Relaxed structures from a DFT study of one V atom on free-standing pristine monolayer 1H-WS2

They can include metastable forms and reference structures, such as a clean host or a free molecule. Learned potentials proposed many of the starting structures, and made any amorphous part.

A slab (S54VW27, net moment 3 μB), relaxed in r2SCAN+rVV10:
82
Lattice="14.2655 8.2362 0 -14.2655 8.2362 0 0 0 17" pbc="T T F"
S -1.571 0.924 6.309
S 1.569 0.924 6.309
S -0.001 3.643 6.309
S -6.34 3.662 6.256
S -3.172 3.661 6.269
S 3.169 3.66 6.268
S 6.337 3.662 6.256
S -11.102 6.409 6.262
S -7.93 6.408 6.255
S -4.757 6.404 6.256
S -1.586 6.4 6.263
S 1.584 6.4 6.263
S 4.754 6.403 6.256
S 7.928 6.408 6.255
S 11.099 6.409 6.263
S -0.001 9.147 6.255
S -9.517 9.154 6.262
S -6.342 9.151 6.251
S -3.17 9.151 6.251
S 3.168 9.15 6.251
S 6.34 9.151 6.251
S 9.514 9.154 6.262
S -4.756 11.898 6.251
S -1.584 11.898 6.256
S 1.582 11.898 6.256
S 4.754 11.898 6.251
S -0.001 14.642 6.269
W -3.186 1.84 7.839
W 3.184 1.84 7.839
W -7.928 4.576 7.817
W -4.76 4.578 7.826
W -1.603 4.583 7.839
W 1.6 4.583 7.839
W 4.758 4.578 7.826
W 7.925 4.576 7.817
W -9.511 7.321 7.825
W -6.342 7.322 7.817
W -3.174 7.325 7.819
W -0.001 7.321 7.825
W 3.171 7.325 7.819
W 6.34 7.322 7.817
W 9.509 7.321 7.825
W -7.922 10.066 7.819
W -4.756 10.067 7.814
W -1.587 10.065 7.817
W 1.584 10.065 7.817
W 4.754 10.066 7.814
W 7.92 10.066 7.819
W -3.173 12.808 7.819
W -0.001 12.807 7.827
W 3.171 12.808 7.819
W -1.585 15.539 7.839
W 1.582 15.539 7.839
W -0.001 1.831 7.881
S -3.186 3.669 9.404
S 3.183 3.668 9.403
S -7.924 6.404 9.382
S -4.761 6.412 9.384
S -1.595 6.424 9.391
S 1.592 6.424 9.391
S 4.758 6.412 9.384
S 7.921 6.404 9.382
S -9.492 9.149 9.391
S 9.489 9.149 9.391
S -6.337 9.151 9.38
S -3.174 9.155 9.38
S -0.001 9.154 9.382
S 3.171 9.155 9.38
S 6.335 9.151 9.38
S -7.919 11.897 9.383
S -4.758 11.893 9.38
S -1.589 11.89 9.384
S 1.587 11.89 9.384
S 4.756 11.893 9.38
S 7.917 11.897 9.384
S -3.183 14.626 9.391
S -0.001 14.626 9.404
S 3.18 14.626 9.391
S -0.001 3.747 9.467
S -12.606 9.108 9.466
S 12.605 9.108 9.466
V 0 1.83 10.749

A slab (S54VW27, net moment 3 μB), relaxed in r2SCAN+rVV10:
82
Lattice="14.2655 8.2362 0 -14.2655 8.2362 0 0 0 17" pbc="T T F"
S -6.348 3.664 6.242
S 6.346 3.664 6.242
S -7.938 6.411 6.248
S -4.76 6.408 6.239
S -1.585 6.393 6.248
S 1.583 6.393 6.248
S 4.758 6.407 6.239
S 7.936 6.411 6.248
S -3.171 9.147 6.239
S -0.001 9.143 6.242
S 3.169 9.146 6.239
S -6.338 9.154 6.239
S 6.336 9.154 6.239
S -4.745 11.904 6.248
S 4.743 11.904 6.248
S -1.583 0.914 6.309
S 1.581 0.913 6.308
S -0.001 3.633 6.281
S -3.174 3.664 6.251
S 3.171 3.663 6.251
S -11.121 6.42 6.281
S 11.118 6.42 6.28
S -9.508 9.152 6.251
S 9.505 9.152 6.251
S -1.587 11.893 6.251
S 1.586 11.893 6.251
S -0.001 14.646 6.308
W -3.203 1.848 7.82
W 3.2 1.848 7.82
W -7.932 4.578 7.809
W -4.764 4.583 7.807
W -1.59 4.575 7.824
W 1.588 4.575 7.824
W 4.762 4.582 7.807
W 7.929 4.578 7.808
W -9.51 7.325 7.824
W -6.343 7.324 7.804
W -3.173 7.318 7.804
W -0.001 7.315 7.809
W 3.171 7.318 7.804
W 6.341 7.324 7.804
W 9.508 7.325 7.824
W -7.916 10.07 7.807
W -4.753 10.066 7.804
W -1.588 10.056 7.806
W 1.586 10.056 7.807
W 4.751 10.066 7.804
W 7.914 10.07 7.807
W -3.168 12.809 7.823
W -0.001 12.776 7.819
W 3.166 12.809 7.824
W -0.001 1.835 7.87
W -12.678 7.319 7.87
W 12.675 7.319 7.87
S -6.349 3.665 9.37
S -3.193 3.68 9.382
S -0.001 3.682 9.408
S 3.191 3.68 9.382
S 6.347 3.665 9.37
S -11.078 6.395 9.407
S -7.921 6.406 9.376
S -4.761 6.411 9.369
S -1.589 6.411 9.376
S 1.587 6.411 9.376
S 4.759 6.411 9.369
S 7.918 6.406 9.375
S 11.076 6.395 9.407
S -3.173 9.145 9.368
S -0.001 9.143 9.37
S 3.171 9.145 9.368
S -9.484 9.16 9.382
S -6.334 9.153 9.368
S 6.332 9.152 9.369
S 9.482 9.16 9.382
S -4.759 11.892 9.375
S -1.592 11.868 9.382
S 1.59 11.868 9.382
S 4.757 11.891 9.376
S -1.659 0.957 9.46
S 1.657 0.957 9.46
S -0.002 14.559 9.46
V 0 0.002 10.761

A slab (S54VW27, net moment 3 μB), relaxed in r2SCAN+rVV10:
82
Lattice="14.2655 8.2362 0 -14.2655 8.2362 0 0 0 17" pbc="T T F"
S -3.172 3.647 6.104
S 0.005 3.635 6.125
S 3.168 3.641 6.127
S -7.939 6.392 6.107
S -4.766 6.389 6.103
S -1.595 6.38 6.105
S 1.579 6.375 6.114
S 4.757 6.389 6.099
S 7.927 6.387 6.097
S -12.684 9.129 6.127
S -9.529 9.139 6.122
S -6.355 9.135 6.107
S -3.179 9.129 6.098
S -0.006 9.122 6.101
S 3.166 9.124 6.1
S 6.34 9.134 6.096
S 9.513 9.137 6.101
S 12.684 9.137 6.113
S -7.925 11.877 6.105
S -4.757 11.875 6.098
S -1.59 11.871 6.096
S 1.582 11.87 6.097
S 4.753 11.875 6.098
S 7.92 11.881 6.099
S -3.169 14.625 6.1
S -0.004 14.615 6.098
S 3.168 14.617 6.104
W -0.005 1.805 7.692
W -4.764 4.558 7.665
W -1.591 4.556 7.663
W 1.584 4.558 7.692
W 4.771 4.57 7.664
W -9.521 7.302 7.677
W -6.35 7.304 7.669
W -3.179 7.303 7.665
W -0.01 7.296 7.669
W 3.17 7.298 7.669
W 6.343 7.306 7.661
W 9.51 7.303 7.662
W -11.102 10.047 7.691
W -4.76 10.047 7.665
W -1.592 10.042 7.661
W 1.58 10.041 7.662
W 4.752 10.044 7.661
W 7.923 10.049 7.661
W -7.934 10.051 7.677
W 11.092 10.053 7.669
W -6.336 12.794 7.663
W -3.172 12.791 7.66
W -0.006 12.783 7.66
W 3.168 12.783 7.663
W 6.335 12.792 7.665
W -1.585 15.534 7.668
W 1.577 15.512 7.664
S -3.179 3.647 9.233
S -7.932 6.384 9.233
S -4.764 6.388 9.229
S -1.598 6.386 9.234
S 1.581 6.401 9.242
S 4.765 6.399 9.232
S 7.927 6.39 9.225
S -6.345 9.133 9.233
S -3.176 9.132 9.228
S -0.007 9.13 9.227
S 3.168 9.132 9.226
S 6.339 9.135 9.225
S 9.506 9.133 9.227
S 12.663 9.123 9.242
S -7.915 11.887 9.235
S -4.754 11.877 9.227
S -1.591 11.871 9.224
S 1.58 11.869 9.225
S 4.752 11.871 9.227
S 7.919 11.877 9.228
S -3.174 14.619 9.226
S -0.009 14.603 9.231
S 3.164 14.604 9.234
S 0.016 3.628 9.298
S 3.185 3.678 9.267
S -12.707 9.094 9.266
S -9.517 9.132 9.257
V 1.811 2.59 10.904

A slab (S54VW27, net moment 3 μB), relaxed in r2SCAN+rVV10:
82
Lattice="14.2655 8.2362 0 -14.2655 8.2362 0 0 0 17" pbc="T T F"
S -1.587 0.947 5.939
S 1.585 0.948 5.939
S -3.22 14.612 5.899
S 3.218 14.611 5.898
S -0.001 14.665 5.896
S -6.331 3.665 5.973
S -3.17 3.657 5.99
S -0.001 3.669 5.988
S 3.168 3.657 5.989
S 6.33 3.665 5.973
S -7.903 6.405 5.961
S -4.74 6.411 5.986
S -1.581 6.412 5.999
S 1.579 6.412 5.999
S 4.738 6.411 5.986
S 7.901 6.405 5.961
S -9.511 9.166 5.962
S -6.334 9.154 5.975
S -3.154 9.164 5.989
S -0.001 9.165 5.998
S 3.152 9.165 5.989
S 6.332 9.154 5.975
S 9.509 9.166 5.962
S -4.76 11.889 5.964
S -1.542 11.928 5.982
S 1.541 11.928 5.982
S 4.758 11.889 5.964
W -12.643 7.305 7.424
W 12.641 7.304 7.425
W -0.001 1.822 7.525
W -7.923 4.578 7.528
W -4.753 4.577 7.548
W 4.751 4.577 7.548
W 7.921 4.578 7.528
W -9.504 7.321 7.505
W -6.335 7.324 7.538
W 6.333 7.324 7.538
W 9.502 7.321 7.505
W -11.094 10.048 7.537
W 11.093 10.048 7.537
W -7.925 10.069 7.534
W -4.752 10.073 7.54
W 4.75 10.073 7.54
W 7.923 10.069 7.534
W -3.168 12.825 7.512
W 3.165 12.825 7.512
W -0.001 12.935 7.545
W -1.585 4.572 7.557
W 1.583 4.572 7.557
W -3.165 7.333 7.556
W -0.001 7.333 7.563
W 3.163 7.333 7.556
W -1.575 10.097 7.552
W 1.573 10.097 7.553
S -3.173 3.644 9.109
S -0.001 3.644 9.11
S 3.172 3.644 9.109
S -7.934 6.409 9.088
S -4.756 6.412 9.111
S -1.586 6.409 9.122
S 1.584 6.409 9.122
S 4.754 6.412 9.11
S 7.932 6.409 9.088
S -12.712 9.099 9.118
S -9.504 9.136 9.089
S 9.502 9.136 9.09
S 12.71 9.099 9.119
S -6.34 9.156 9.099
S -3.165 9.177 9.113
S -0.001 9.179 9.122
S 3.163 9.177 9.113
S 6.338 9.156 9.1
S -7.921 11.898 9.1
S -4.747 11.911 9.088
S 4.745 11.911 9.088
S 7.919 11.898 9.101
S -1.567 11.975 9.092
S 1.565 11.975 9.092
S -3.155 14.645 9.051
S 3.153 14.645 9.051
V 0 15.474 9.456
S -0.004 14.266 11.104

A slab (S54VW27, net moment 3 μB), relaxed in r2SCAN+rVV10:
82
Lattice="14.2655 8.2362 0 -14.2655 8.2362 0 0 0 17" pbc="T T F"
S -0.001 3.901 6.824
S -10.889 6.286 6.824
S 10.887 6.286 6.824
S -6.301 3.637 6.937
S 6.298 3.637 6.936
S -3.152 3.676 6.94
S 3.15 3.676 6.939
S -7.848 6.37 6.928
S -4.729 6.406 6.93
S 4.727 6.406 6.93
S 7.845 6.37 6.928
S -1.595 6.492 6.928
S 1.592 6.492 6.928
S -9.508 9.127 6.94
S -6.355 9.128 6.93
S 6.353 9.128 6.93
S 9.506 9.127 6.939
S -3.185 9.174 6.93
S -0.001 9.198 6.937
S 3.183 9.175 6.93
S -4.826 11.846 6.928
S 4.824 11.846 6.928
S -1.609 11.906 6.94
S 1.607 11.906 6.94
S -1.579 0.911 6.982
S 1.577 0.911 6.982
S -0.001 14.65 6.983
V -0.001 0 8.5
W -3.192 1.843 8.5
W 3.19 1.843 8.5
W -0.001 2.297 8.5
W -7.873 4.545 8.5
W 7.871 4.545 8.5
W -4.727 4.581 8.5
W 4.725 4.581 8.5
W -1.574 4.681 8.5
W 1.572 4.681 8.5
W -12.277 7.088 8.5
W 12.275 7.088 8.5
W -9.426 7.257 8.5
W -6.306 7.305 8.5
W 6.303 7.305 8.5
W 9.424 7.257 8.5
W -3.175 7.36 8.5
W -0.001 7.383 8.5
W 3.173 7.36 8.5
W -7.936 10.039 8.5
W -4.788 10.043 8.5
W 4.786 10.043 8.5
W 7.934 10.039 8.5
W -1.605 10.089 8.5
W 1.603 10.089 8.5
W -3.268 12.77 8.5
W -0.001 12.787 8.5
W 3.266 12.77 8.5
S -1.579 0.911 10.018
S 1.577 0.911 10.018
S -0.001 14.65 10.017
S -6.301 3.637 10.064
S 6.298 3.637 10.063
S -3.152 3.675 10.06
S 3.15 3.675 10.06
S -7.848 6.37 10.072
S -4.729 6.406 10.07
S 4.727 6.406 10.07
S 7.846 6.37 10.072
S -1.595 6.492 10.072
S 1.593 6.492 10.072
S -9.508 9.127 10.06
S -6.355 9.128 10.07
S 6.353 9.127 10.07
S 9.506 9.127 10.06
S -3.185 9.175 10.07
S -0.001 9.198 10.064
S 3.183 9.175 10.07
S -4.826 11.846 10.072
S 4.824 11.846 10.072
S -1.609 11.906 10.061
S 1.607 11.906 10.061
S -0.001 3.9 10.176
S -10.889 6.286 10.176
S 10.886 6.286 10.176
